Relaxed structures: I4/mmm WSi2(101) on Fd-3m La2Zr2O7(110)

12 cells of WSi2(101) on 2 of La2Zr2O7(110), with [010] along [1-1-2]; the film is strained by +4.0% and −2.4% in the plane and −0.3% along its normal. The learned potential PET-MAD placed the film on the substrate, for up to three pairs of terminations. DFT then relaxed up to 6 Å on each side of the interface, with the rest of the substrate held and the rest of the film rigid, and the same atoms of each slab alone.

The interface (40 La, 140 O, 96 Si, 48 W and 40 Zr atoms), relaxed in r2SCAN+rVV10:
364
Lattice="7.6252 10.7837 0 -7.6252 10.7837 0 0 0 44.8" pbc="T T F"
O 1.7 8.137 6.547
O 1.7 18.92 6.547
O -1.7 8.134 6.552
O -1.7 18.917 6.552
La -3.816 9.623 6.775
La 3.809 9.623 6.775
Zr 0 9.255 6.872
Zr 0 20.039 6.872
O -6.133 10.792 7.099
O -1.494 10.79 7.098
O 1.493 10.792 7.099
O 6.132 10.79 7.098
O -3.811 11.464 8.42
O 3.814 11.464 8.42
La -1.928 6.744 8.547
La -1.928 17.528 8.547
O 0 2.134 8.641
La 1.927 6.744 8.552
O -3.816 8.34 8.586
O 3.81 8.34 8.586
O 0 12.918 8.641
O -3.812 16.011 8.63
O 3.813 16.011 8.63
La 1.927 17.527 8.552
O 0 5.549 8.699
O 0.003 8.571 8.706
Zr -5.816 11.985 8.716
Zr -1.81 11.983 8.715
Zr 1.81 11.985 8.716
Zr 5.815 11.983 8.715
O 0 16.332 8.699
O 0.003 19.354 8.706
O -5.372 13.494 10.092
O -2.257 13.496 10.088
O 2.254 13.494 10.092
O 5.368 13.496 10.088
O -6.028 10.747 10.238
O -1.598 10.748 10.239
O 1.597 10.747 10.238
O 6.027 10.748 10.239
La -0.002 4.053 10.393
La -0.002 14.837 10.393
Zr -3.814 14.902 10.398
Zr 3.811 14.902 10.398
La -3.813 9.314 10.628
La 3.812 9.314 10.628
Zr 0 9.361 10.619
Zr 0 20.145 10.619
O -2.244 5.387 10.907
O 2.242 5.39 10.902
O -1.598 8.105 10.876
O 1.597 8.108 10.88
O -2.244 16.171 10.907
O 2.242 16.173 10.902
O -1.598 18.889 10.876
O 1.597 18.892 10.88
O 0 2.696 12.438
O 0 5.854 12.438
Zr -1.906 6.74 12.438
Zr 1.906 6.74 12.438
O -3.813 7.626 12.438
O 3.813 7.626 12.438
O 0 10.322 12.438
O -3.813 10.784 12.438
O 3.813 10.784 12.438
La -5.719 12.132 12.438
La -1.906 12.132 12.438
La 1.906 12.132 12.438
La 5.719 12.132 12.438
O 0 13.48 12.438
O -3.813 13.942 12.438
O 3.813 13.942 12.438
O 0 16.638 12.438
Zr -1.906 17.524 12.438
Zr 1.906 17.524 12.438
O 0 21.105 12.438
O -2.233 5.392 14.017
O 2.233 5.392 14.017
O -1.58 8.088 14.017
O 1.579 8.088 14.017
O -2.233 16.176 14.017
O 2.233 16.176 14.017
O -1.58 18.872 14.017
O 1.579 18.872 14.017
La 0 4.044 14.344
La -3.813 9.436 14.344
Zr 0 9.436 14.344
La 3.813 9.436 14.344
Zr -3.813 14.828 14.344
La 0 14.828 14.344
Zr 3.813 14.828 14.344
Zr 0 20.22 14.344
O -6.046 10.784 14.671
O -1.58 10.784 14.671
O 1.579 10.784 14.671
O 6.046 10.784 14.671
O -5.392 13.48 14.671
O -2.233 13.48 14.671
O 2.233 13.48 14.671
O 5.392 13.48 14.671
O 0 2.234 16.25
O 0 5.392 16.25
La -1.906 6.74 16.25
La 1.906 6.74 16.25
O -3.813 8.088 16.25
O 3.813 8.088 16.25
O 0 8.55 16.25
O -3.813 11.246 16.25
O 3.813 11.246 16.25
Zr -5.719 12.132 16.25
Zr -1.906 12.132 16.25
Zr 1.906 12.132 16.25
Zr 5.719 12.132 16.25
O 0 13.018 16.25
O -3.813 15.713 16.25
O 3.813 15.713 16.25
O 0 16.176 16.25
La -1.906 17.524 16.25
La 1.906 17.524 16.25
O 0 19.334 16.25
O -6.046 10.784 17.83
O -1.58 10.784 17.83
O 1.579 10.784 17.83
O 6.046 10.784 17.83
O -5.392 13.48 17.83
O -2.233 13.48 17.83
O 2.233 13.48 17.83
O 5.392 13.48 17.83
La 0 4.044 18.157
La -3.813 9.436 18.157
Zr 0 9.436 18.157
La 3.813 9.436 18.157
Zr -3.813 14.828 18.157
La 0 14.828 18.157
Zr 3.813 14.828 18.157
Zr 0 20.22 18.157
O -2.233 5.392 18.483
O 2.233 5.392 18.483
O -1.58 8.088 18.483
O 1.579 8.088 18.483
O -2.233 16.176 18.483
O 2.233 16.176 18.483
O -1.58 18.872 18.483
O 1.579 18.872 18.483
O 0 2.696 20.063
O 0 5.854 20.063
Zr -1.906 6.74 20.063
Zr 1.906 6.74 20.063
O -3.813 7.626 20.063
O 3.813 7.626 20.063
O 0 10.322 20.063
O -3.813 10.784 20.063
O 3.813 10.784 20.063
La -5.719 12.132 20.063
La -1.906 12.132 20.063
La 1.906 12.132 20.063
La 5.719 12.132 20.063
O 0 13.48 20.063
O -3.813 13.942 20.063
O 3.813 13.942 20.063
O 0 16.638 20.063
Zr -1.906 17.524 20.063
Zr 1.906 17.524 20.063
O 0 21.105 20.063
O 1.531 18.983 21.488
O -2.24 5.427 21.634
O 1.585 8.142 21.58
O -2.246 16.219 21.635
O 2.286 16.23 21.627
O -1.592 18.891 21.649
O 2.244 5.431 21.655
O -1.583 8.116 21.666
La -3.909 9.232 21.89
La 3.813 9.264 21.869
La 0.003 4.063 22.045
Zr 0.01 9.392 21.954
Zr 3.82 14.917 22.037
La 0.029 14.951 21.996
Zr -0.012 20.16 21.994
Zr -3.815 14.884 22.052
O 1.639 10.83 22.241
O -2.191 13.556 22.247
O 2.183 13.576 22.208
O -6.01 10.794 22.29
O -1.593 10.816 22.28
O 5.95 10.794 22.264
O -5.426 13.518 22.347
O 5.446 13.522 22.284
Zr 5.777 12.12 23.741
Zr -1.798 12.187 23.704
Zr 1.808 12.227 23.67
O 0.004 5.508 23.777
Zr -5.806 12.073 23.8
O 0.008 13.104 23.849
O -3.789 15.9 23.846
O 0.045 16.322 23.821
O -0.013 2.149 23.939
La -1.931 6.653 23.943
O -3.948 8.105 23.931
O 0.141 8.459 23.879
O 3.855 15.832 23.899
O -0.021 19.28 23.936
La 1.981 6.57 23.968
O 3.797 8.21 23.952
La -1.916 17.434 23.965
O -3.787 11.806 24.122
O 3.781 11.972 24.193
La 2.016 17.2 24.442
O 1.497 10.716 24.999
O -6.083 10.482 25.108
O 5.957 10.5 25.07
O -1.432 10.774 25.133
Zr 0.025 9.495 25.614
La -3.627 9.84 25.561
La 3.595 9.952 25.588
Zr -0.105 20.243 25.729
O -1.729 8.269 25.928
O 1.859 8.348 26.535
O -1.325 18.399 26.465
O 1.142 18.414 26.53
Si -0.123 17.587 27.391
Si -1.592 8.458 27.648
Si 2.421 14.12 27.639
Si -2.082 14.956 27.635
Si -0.748 2.393 27.685
Si 1.088 5.071 27.652
Si -3.287 5.949 27.686
Si 2.967 7.642 27.678
Si -3.932 12.331 27.729
Si 0.586 11.496 27.758
Si 5.092 10.654 27.923
Si -5.769 9.745 27.975
W 5.404 8.223 28.509
W 0.939 9.071 28.542
W 3.511 5.46 28.614
W -1.52 12.693 28.65
W 0.358 15.421 28.573
W 2.297 18.081 28.588
W 1.637 2.793 28.658
W -0.927 6.341 28.704
W -3.443 9.993 28.713
W 7.417 10.897 28.698
W 2.959 11.817 28.657
W 4.815 14.474 28.654
Si -0.391 4.065 29.54
Si 1.479 6.763 29.529
Si 3.391 9.472 29.495
Si -1.022 10.386 29.533
Si 0.906 13.136 29.529
Si -3.557 13.987 29.54
Si 2.774 15.783 29.511
Si -1.678 16.692 29.475
Si 0.207 19.309 29.504
Si -2.977 7.646 29.577
Si 5.372 12.248 29.634
Si -5.423 11.357 29.65
Si 2.059 4.489 30.504
Si -2.404 5.37 30.53
Si 3.952 7.184 30.459
Si -0.493 8.084 30.496
Si -4.944 8.948 30.542
Si 5.866 9.868 30.506
Si 1.427 10.786 30.478
Si -2.986 11.703 30.541
Si 3.326 13.486 30.519
Si -1.112 14.399 30.475
Si 0.786 17.063 30.464
Si 0.174 1.807 30.551
W 0.042 5.767 31.547
W -4.418 6.653 31.547
W 1.946 8.473 31.499
W 3.861 11.16 31.543
W -0.576 12.066 31.534
W 1.315 14.768 31.524
W -3.127 15.668 31.522
W -1.235 18.354 31.486
W -1.853 3.08 31.561
W -2.487 9.365 31.553
W -6.944 10.251 31.553
W -5.023 12.972 31.563
Si 0.58 3.47 32.51
Si 2.483 6.168 32.487
Si -1.972 7.054 32.504
Si 4.376 8.846 32.488
Si -0.056 9.757 32.492
Si -4.505 10.649 32.511
Si 6.29 11.539 32.507
Si 1.844 12.449 32.493
Si -2.588 13.364 32.502
Si 3.744 15.139 32.51
Si -0.699 16.051 32.485
Si 1.194 18.723 32.498
Si -1.41 4.754 33.481
Si 0.496 7.45 33.481
Si -3.952 8.348 33.481
Si 2.402 10.146 33.481
Si -2.046 11.044 33.481
Si -6.494 11.943 33.481
Si 4.309 12.841 33.481
Si -0.139 13.74 33.481
Si -4.587 14.639 33.481
Si 1.767 16.436 33.481
Si -2.681 17.335 33.481
Si -0.775 20.031 33.481
W -0.88 2.443 34.439
W 1.026 5.138 34.439
W -3.422 6.037 34.439
W 2.933 7.835 34.439
W -1.515 8.733 34.439
W -5.963 9.632 34.439
W 4.839 10.53 34.439
W 0.391 11.429 34.439
W -4.057 12.328 34.439
W 2.297 14.125 34.439
W -2.151 15.024 34.439
W -0.245 17.72 34.439
Si 1.555 2.826 35.471
Si 3.461 5.522 35.471
Si -0.987 6.421 35.471
Si 5.367 8.218 35.471
Si 0.919 9.117 35.471
Si -3.529 10.016 35.471
Si 7.274 10.914 35.471
Si 2.826 11.813 35.471
Si -1.622 12.711 35.471
Si 4.732 14.509 35.471
Si 0.284 15.407 35.471
Si 2.19 18.103 35.471
Si -0.436 4.113 36.449
Si 1.47 6.809 36.449
Si -2.978 7.708 36.449
Si 3.377 9.505 36.449
Si -1.071 10.404 36.449
Si -5.519 11.302 36.449
Si 5.283 12.201 36.449
Si 0.835 13.1 36.449
Si -3.613 13.998 36.449
Si 2.741 15.796 36.449
Si -1.707 16.694 36.449
Si 0.199 19.39 36.449
W 0.082 1.811 37.349
W 1.989 4.507 37.349
W -2.459 5.406 37.349
W 3.895 7.203 37.349
W -0.553 8.102 37.349
W -5.001 9 37.349
W 5.801 9.899 37.349
W 1.353 10.797 37.349
W -3.095 11.696 37.349
W 3.259 13.493 37.349
W -1.189 14.392 37.349
W 0.718 17.088 37.349
Si -1.965 3.103 38.252
Si -0.059 5.799 38.252
Si -4.507 6.697 38.252
Si 1.848 8.495 38.252
Si -2.6 9.393 38.252
Si -7.048 10.292 38.252
Si 3.754 11.191 38.252
Si -0.694 12.089 38.252
Si -5.142 12.988 38.252
Si 1.212 14.785 38.252
Si -3.236 15.684 38.252
Si -1.33 18.38 38.252

The strained slab of I4/mmm WSi2(101) alone (96 Si and 48 W atoms), relaxed in r2SCAN+rVV10:
144
Lattice="7.6252 10.7837 0 -7.6252 10.7837 0 0 0 24" pbc="T T F"
Si -0.688 2.371 6.73
Si 1.218 5.067 6.73
Si -3.23 5.966 6.73
Si 3.125 7.763 6.73
Si -1.323 8.662 6.73
Si -5.771 9.56 6.73
Si 5.031 10.459 6.73
Si 0.583 11.358 6.73
Si -3.865 12.256 6.73
Si 2.489 14.054 6.73
Si -1.959 14.952 6.73
Si -0.053 17.648 6.73
W 1.71 2.776 7.668
W 3.617 5.472 7.668
W -0.831 6.371 7.668
W 5.523 8.168 7.668
W 1.075 9.067 7.668
W -3.373 9.966 7.668
W 7.429 10.864 7.668
W 2.981 11.763 7.668
W -1.467 12.662 7.668
W 4.888 14.459 7.668
W 0.44 15.358 7.668
W 2.346 18.053 7.668
Si -0.327 4.074 8.543
Si 1.579 6.769 8.543
Si -2.869 7.668 8.543
Si 3.486 9.465 8.543
Si -0.962 10.364 8.543
Si -5.41 11.263 8.543
Si 5.392 12.161 8.543
Si 0.944 13.06 8.543
Si -3.504 13.959 8.543
Si 2.85 15.756 8.543
Si -1.598 16.655 8.543
Si 0.309 19.35 8.543
Si 0.22 1.773 9.517
Si 2.126 4.469 9.517
Si -2.322 5.367 9.517
Si 4.032 7.164 9.517
Si -0.416 8.063 9.517
Si -4.864 8.962 9.517
Si 5.939 9.861 9.517
Si 1.491 10.759 9.517
Si -2.957 11.658 9.517
Si 3.397 13.455 9.517
Si -1.051 14.354 9.517
Si 0.855 17.05 9.517
W -1.789 3.053 10.553
W 0.117 5.749 10.553
W -4.331 6.648 10.553
W 2.023 8.445 10.553
W -2.425 9.344 10.553
W -6.873 10.242 10.553
W 3.93 11.141 10.553
W -0.519 12.039 10.553
W -4.967 12.938 10.553
W 1.388 14.735 10.553
W -3.06 15.634 10.553
W -1.154 18.33 10.553
Si 0.639 3.438 11.509
Si 2.546 6.134 11.509
Si -1.902 7.033 11.509
Si 4.452 8.83 11.509
Si 0.004 9.729 11.509
Si -4.444 10.627 11.509
Si 6.358 11.526 11.509
Si 1.91 12.425 11.509
Si -2.538 13.323 11.509
Si 3.817 15.121 11.509
Si -0.631 16.019 11.509
Si 1.275 18.715 11.509
Si -1.342 4.731 12.493
Si 0.565 7.427 12.493
Si -3.883 8.326 12.493
Si 2.471 10.123 12.493
Si -1.977 11.022 12.493
Si -6.425 11.921 12.493
Si 4.377 12.819 12.493
Si -0.071 13.718 12.493
Si -4.519 14.617 12.493
Si 1.836 16.414 12.493
Si -2.612 17.313 12.493
Si -0.706 20.008 12.493
W -0.811 2.42 13.451
W 1.095 5.116 13.451
W -3.353 6.015 13.451
W 3.001 7.812 13.451
W -1.447 8.711 13.451
W -5.895 9.61 13.451
W 4.907 10.508 13.451
W 0.459 11.407 13.451
W -3.989 12.305 13.451
W 2.366 14.103 13.451
W -2.082 15.001 13.451
W -0.176 17.697 13.451
Si 1.623 2.804 14.483
Si 3.53 5.5 14.483
Si -0.918 6.399 14.483
Si 5.436 8.196 14.483
Si 0.988 9.095 14.483
Si -3.46 9.993 14.483
Si 7.342 10.892 14.483
Si 2.894 11.79 14.483
Si -1.554 12.689 14.483
Si 4.801 14.486 14.483
Si 0.352 15.385 14.483
Si 2.259 18.081 14.483
Si -0.367 4.091 15.461
Si 1.539 6.787 15.461
Si -2.909 7.686 15.461
Si 3.445 9.483 15.461
Si -1.003 10.382 15.461
Si -5.451 11.28 15.461
Si 5.351 12.179 15.461
Si 0.903 13.077 15.461
Si -3.545 13.976 15.461
Si 2.81 15.773 15.461
Si -1.638 16.672 15.461
Si 0.268 19.368 15.461
W 0.151 1.789 16.361
W 2.057 4.485 16.361
W -2.391 5.383 16.361
W 3.963 7.181 16.361
W -0.485 8.079 16.361
W -4.933 8.978 16.361
W 5.87 9.877 16.361
W 1.422 10.775 16.361
W -3.026 11.674 16.361
W 3.328 13.471 16.361
W -1.12 14.37 16.361
W 0.786 17.066 16.361
Si -1.896 3.081 17.264
Si 0.01 5.776 17.264
Si -4.438 6.675 17.264
Si 1.916 8.472 17.264
Si -2.532 9.371 17.264
Si -6.98 10.27 17.264
Si 3.822 11.168 17.264
Si -0.626 12.067 17.264
Si -5.074 12.966 17.264
Si 1.281 14.763 17.264
Si -3.167 15.662 17.264
Si -1.261 18.357 17.264
